Relaxed crystal structures

Mn2Au2Te (Cmcm), relaxed in r2SCAN+rVV10:
{"group": "Cmcm", "cell": {"a": 3.87, "b": 8.683, "c": 12.829}, "sites": [["Mn", "8f", 0, 0.0554, 0.1131], ["Au", "8f", 0, 0.3501, 0.029], ["Te", "4c", 0, 0.4233, 0.25]]}

Mn2Au2Te (Cmcm), relaxed in r2SCAN+rVV10:
{"group": "Cmcm", "cell": {"a": 4.24, "b": 23.436, "c": 4.266}, "sites": [["Au", "4c", 0, 0.0402, 0.25], ["Au", "4c", 0, 0.4524, 0.25], ["Mn", "4c", 0, 0.6177, 0.25], ["Mn", "4c", 0, 0.8822, 0.25], ["Te", "4c", 0, 0.1923, 0.25]]}

Mn2Au2Te (P4/nmm), relaxed in r2SCAN+rVV10:
{"group": "P4/nmm", "origin": 1, "cell": {"a": 4.192, "c": 12.312}, "sites": [["Mn", "2a", 0, 0, 0], ["Te", "2c", 0, 0.5, 0.1398], ["Au", "4f", 0, 0, 0.3577], ["Mn", "2c", 0, 0.5, 0.5004]]}

Mn2Au2Te (P4/nmm), relaxed in r2SCAN+rVV10:
{"group": "P4/nmm", "origin": 1, "cell": {"a": 4.619, "c": 81.193}, "sites": [["Mn", "2a", 0, 0, 0], ["Au", "2c", 0, 0.5, 0.0177], ["Au", "2c", 0, 0.5, 0.9823], ["Au", "4f", 0, 0, 0.0383], ["Mn", "2c", 0, 0.5, 0.0561], ["Mn", "2c", 0, 0.5, 0.944], ["Au", "4f", 0, 0, 0.0738], ["Au", "2c", 0, 0.5, 0.0944], ["Au", "2c", 0, 0.5, 0.9056], ["Mn", "4f", 0, 0, 0.1121], ["Au", "2c", 0, 0.5, 0.1298], ["Au", "2c", 0, 0.5, 0.8702], ["Au", "4f", 0, 0, 0.1504], ["Mn", "2c", 0, 0.5, 0.1683], ["Mn", "2c", 0, 0.5, 0.8321], ["Au", "4f", 0, 0, 0.186], ["Au", "2c", 0, 0.5, 0.2058], ["Au", "2c", 0, 0.5, 0.792], ["Mn", "4f", 0, 0, 0.225], ["Te", "2c", 0, 0.5, 0.2444], ["Te", "2c", 0, 0.5, 0.7246], ["Mn", "4f", 0, 0, 0.2939], ["Te", "2c", 0, 0.5, 0.3125], ["Te", "2c", 0, 0.5, 0.6559], ["Mn", "4f", 0, 0, 0.3626], ["Te", "2c", 0, 0.5, 0.3811], ["Te", "2c", 0, 0.5, 0.5872], ["Mn", "4f", 0, 0, 0.4313], ["Te", "2c", 0, 0.5, 0.4498], ["Te", "2c", 0, 0.5, 0.5185], ["Mn", "2b", 0, 0, 0.5]]}

Mn2Au2Te (I-4m2), relaxed in r2SCAN+rVV10:
{"group": "I-4m2", "cell": {"a": 4.622, "c": 114.77}, "sites": [["Mn", "2a", 0, 0, 0], ["Mn", "2b", 0, 0, 0.5], ["Au", "4f", 0, 0.5, 0.0126], ["Au", "4f", 0, 0.5, 0.9875], ["Au", "4e", 0, 0, 0.0271], ["Au", "4e", 0, 0, 0.4729], ["Mn", "4f", 0, 0.5, 0.0396], ["Mn", "4f", 0, 0.5, 0.9604], ["Au", "4e", 0, 0, 0.0522], ["Au", "4e", 0, 0, 0.4478], ["Au", "4f", 0, 0.5, 0.0666], ["Au", "4f", 0, 0.5, 0.9331], ["Mn", "4e", 0, 0, 0.0791], ["Mn", "4e", 0, 0, 0.4206], ["Au", "4f", 0, 0.5, 0.0916], ["Au", "4f", 0, 0.5, 0.9075], ["Mn", "4e", 0, 0, 0.1067], ["Au", "4e", 0, 0, 0.394], ["Te", "4f", 0, 0.5, 0.1226], ["Mn", "4e", 0, 0, 0.3647], ["Te", "4f", 0, 0.5, 0.8522], ["Mn", "4e", 0, 0, 0.1606], ["Te", "4f", 0, 0.5, 0.1734], ["Mn", "4e", 0, 0, 0.3139], ["Te", "4f", 0, 0.5, 0.8011], ["Mn", "4e", 0, 0, 0.2117], ["Te", "4f", 0, 0.5, 0.2245], ["Mn", "4e", 0, 0, 0.2628], ["Te", "2d", 0, 0.5, 0.75]]}

MnAu2 (Cmcm), relaxed in r2SCAN+rVV10:
{"group": "Cmcm", "cell": {"a": 3.768, "b": 12.54, "c": 4.201}, "sites": [["Mn", "4c", 0, 0.0889, 0.25], ["Au", "4c", 0, 0.4249, 0.25], ["Au", "4c", 0, 0.7514, 0.25]]}

Mn2Au2Te (C2/m), relaxed in r2SCAN+rVV10:
{"group": "C2/m", "cell": {"a": 8.183, "b": 4.807, "c": 11.386, "beta": 99.28}, "sites": [["Mn", "4i", 0.2683, 0, 0.1187], ["Au", "4i", 0.5989, 0, 0.1154], ["Au", "4i", 0.9293, 0, 0.1092], ["Te", "4i", 0.3008, 0, 0.3727], ["Mn", "4i", 0.6333, 0, 0.3535]]}

Mn2Au2Te (P21/m), relaxed in r2SCAN+rVV10:
{"group": "P2_1/m", "cell": {"a": 6.4, "b": 3.651, "c": 33.416, "beta": 92.47}, "sites": [["Mn", "2e", -0.0097, 0.25, 0.1047], ["Mn", "2e", 0.1691, 0.25, 0.0234], ["Mn", "2e", 0.3605, 0.25, 0.4359], ["Mn", "2e", 0.415, 0.25, 0.6911], ["Mn", "2e", 0.4171, 0.25, 0.778], ["Mn", "2e", 0.8607, 0.25, 0.4362], ["Mn", "2e", 0.9212, 0.25, 0.6911], ["Mn", "2e", 0.9562, 0.25, 0.7789], ["Au", "2e", 0.3219, 0.25, 0.2672], ["Au", "2e", 0.3411, 0.25, 0.3499], ["Au", "2e", 0.3804, 0.25, 0.5224], ["Au", "2e", 0.3975, 0.25, 0.6055], ["Au", "2e", 0.8229, 0.25, 0.2631], ["Au", "2e", 0.8411, 0.25, 0.3487], ["Au", "2e", 0.8796, 0.25, 0.5224], ["Au", "2e", 0.8999, 0.25, 0.6055], ["Te", "2e", 0.2037, 0.25, 0.849], ["Te", "2e", 0.3098, 0.25, 0.1841], ["Te", "2e", 0.7137, 0.25, 0.9174], ["Te", "2e", 0.7433, 0.25, 0.0335]]}
